Relaxed structures: InAs0.4375P0.5625/In0.4375Al0.5625As on InP(001)

Each layer is strained to the substrate's lattice, and an alloy is one quasirandom cell.

A superlattice of the two layers (Al14As33In34P15), relaxed in r2SCAN:
96
Lattice="8.3226 0 0 0 8.3226 0 0 0 35.597" pbc="T T T"
In 8.27 8.302 0.731
In 4.17 4.194 0.811
In 8.314 4.183 0.771
In 4.211 8.289 0.772
P 2.074 4.174 2.27
P 6.25 4.188 2.278
As 2.071 8.312 2.268
P 6.25 8.295 2.282
In 6.215 2.082 3.72
In 2.113 2.121 3.786
In 2.075 6.204 3.825
In 6.248 6.24 3.79
P 4.187 2.086 5.269
As 8.302 2.085 5.298
P 4.177 6.236 5.28
P 8.307 6.236 5.291
In 4.201 0.001 6.757
In 4.207 4.16 6.764
In 8.276 4.209 6.823
In 8.281 8.273 6.816
As 2.096 4.177 8.32
P 6.225 4.177 8.318
As 2.096 8.306 8.321
P 6.225 8.306 8.319
In 6.245 2.087 9.779
In 6.203 6.235 9.829
In 2.073 2.081 9.872
In 2.123 6.241 9.923
As 4.188 2.091 11.39
As 8.292 2.094 11.419
P 4.192 6.23 11.392
As 8.296 6.231 11.423
In 4.172 4.206 12.935
In 4.21 8.277 12.891
In 8.27 0.003 12.987
In 8.315 4.161 13.033
P 2.124 4.178 14.464
P 6.201 4.168 14.474
As 2.119 8.309 14.456
P 6.199 8.316 14.47
In 6.145 2.079 15.942
In 2.182 2.119 15.969
In 2.128 6.207 16.016
In 6.197 6.244 15.956
As 8.317 2.084 17.391
P 8.301 6.236 17.379
P 4.172 2.079 17.594
P 4.19 6.243 17.562
Al 4.183 4.177 18.833
In 8.288 4.209 18.896
Al 4.177 8.305 18.859
In 8.303 8.272 18.887
As 2.199 4.256 20.274
As 2.186 8.227 20.31
As 6.109 4.164 20.368
As 6.132 8.321 20.386
Al 6.19 2.095 21.739
Al 2.138 6.224 21.733
Al 6.186 6.229 21.735
In 2.132 2.097 21.766
As 8.321 6.144 23.022
As 8.208 2.177 23.144
As 4.164 6.242 23.174
As 4.283 2.079 23.286
Al 4.191 4.192 24.577
Al 8.285 4.198 24.555
Al 4.194 8.29 24.581
In 8.283 8.286 24.57
As 2.085 4.163 25.867
As 2.187 0.002 25.964
As 6.229 4.275 25.984
As 6.126 8.216 26.081
In 2.147 2.108 27.507
In 6.187 2.107 27.506
In 2.143 6.219 27.506
Al 6.193 6.221 27.506
As 8.22 6.24 28.864
As 0.005 2.082 28.982
As 4.281 6.222 29.079
As 4.168 2.095 29.198
Al 4.195 4.193 30.518
In 8.286 4.199 30.489
Al 4.199 8.287 30.495
In 8.282 8.284 30.488
As 2.172 4.278 31.912
As 2.177 8.204 31.9
As 6.147 4.163 32.026
As 6.141 8.32 32.031
In 2.116 2.077 33.354
Al 6.208 2.088 33.39
Al 2.11 6.243 33.378
Al 6.214 6.234 33.387
As 0.001 6.233 34.701
As 8.23 2.091 34.782
As 4.161 6.231 34.759
As 4.258 2.091 34.861
